Relaxed crystal structures

Ca2CrOsO6 (P21/c), relaxed in r2SCAN+U:
{"group": "P2_1/n", "cell": {"a": 5.35, "b": 5.469, "c": 7.627, "beta": 89.92}, "sites": [["Ca", "4e", 0.9887, 0.0498, 0.2492], ["Cr", "2c", 0.5, 0, 0.5], ["Os", "2b", 0.5, 0, 0], ["O", "4e", 0.0846, 0.4783, 0.2506], ["O", "4e", 0.7029, 0.2925, 0.0443], ["O", "4e", 0.2049, 0.2052, 0.9568]]}

Ca2CrOsO6 (P21/m), relaxed in r2SCAN+U:
{"group": "P2_1/m", "cell": {"a": 5.48, "b": 7.623, "c": 5.353, "beta": 89.96}, "sites": [["Ca", "2e", 0.043, 0.25, 0.4953], ["Ca", "2e", 0.56, 0.25, 0.0137], ["Cr", "2a", 0, 0, 0], ["Os", "2d", 0.5, 0, 0.5], ["O", "2e", 0.4782, 0.25, 0.5883], ["O", "2e", 0.9752, 0.25, 0.9159], ["O", "4f", 0.2084, 0.5432, 0.7], ["O", "4f", 0.7023, 0.9566, 0.7942]]}

Ca2CrRuO6 (P21/m), relaxed in r2SCAN+U:
{"group": "P2_1/m", "cell": {"a": 5.441, "b": 7.627, "c": 5.329, "beta": 89.97}, "sites": [["Ca", "2e", 0.0436, 0.25, 0.4969], ["Ca", "2e", 0.5564, 0.25, 0.0137], ["Cr", "2a", 0, 0, 0], ["Ru", "2d", 0.5, 0, 0.5], ["O", "2e", 0.4768, 0.25, 0.59], ["O", "2e", 0.9773, 0.25, 0.9197], ["O", "4f", 0.209, 0.5424, 0.701], ["O", "4f", 0.7036, 0.9579, 0.7931]]}

Sr2CrOsO6 (P21/m), relaxed in r2SCAN+U:
{"group": "P2_1/m", "cell": {"a": 5.514, "b": 7.791, "c": 5.551, "beta": 90.16}, "sites": [["Sr", "2e", 0.0041, 0.25, 0.5023], ["Sr", "2e", 0.5076, 0.25, 0.0023], ["Cr", "2a", 0, 0, 0], ["Os", "2d", 0.5, 0, 0.5], ["O", "2e", 0.507, 0.25, 0.5432], ["O", "2e", 0.9909, 0.25, 0.9589], ["O", "4f", 0.2434, 0.5172, 0.7383], ["O", "4f", 0.7386, 0.9759, 0.7562]]}

Sr2CrOsO6 (P4/mcc), relaxed in r2SCAN+U:
{"group": "P4/mcc", "cell": {"a": 5.509, "c": 7.854}, "sites": [["Sr", "4f", 0, 0.5, 0.25], ["Cr", "2b", 0, 0, 0], ["Os", "2d", 0.5, 0.5, 0], ["O", "2a", 0, 0, 0.25], ["O", "2c", 0.5, 0.5, 0.25], ["O", "8m", 0.2815, 0.2234, 0]]}

Sr2CrOsO6 (P4/mcc), relaxed in r2SCANh:
{"group": "P4/mcc", "cell": {"a": 5.495, "c": 7.839}, "sites": [["Sr", "4f", 0, 0.5, 0.25], ["Cr", "2b", 0, 0, 0], ["Os", "2d", 0.5, 0.5, 0], ["O", "2a", 0, 0, 0.25], ["O", "2c", 0.5, 0.5, 0.25], ["O", "8m", 0.28, 0.2257, 0]]}
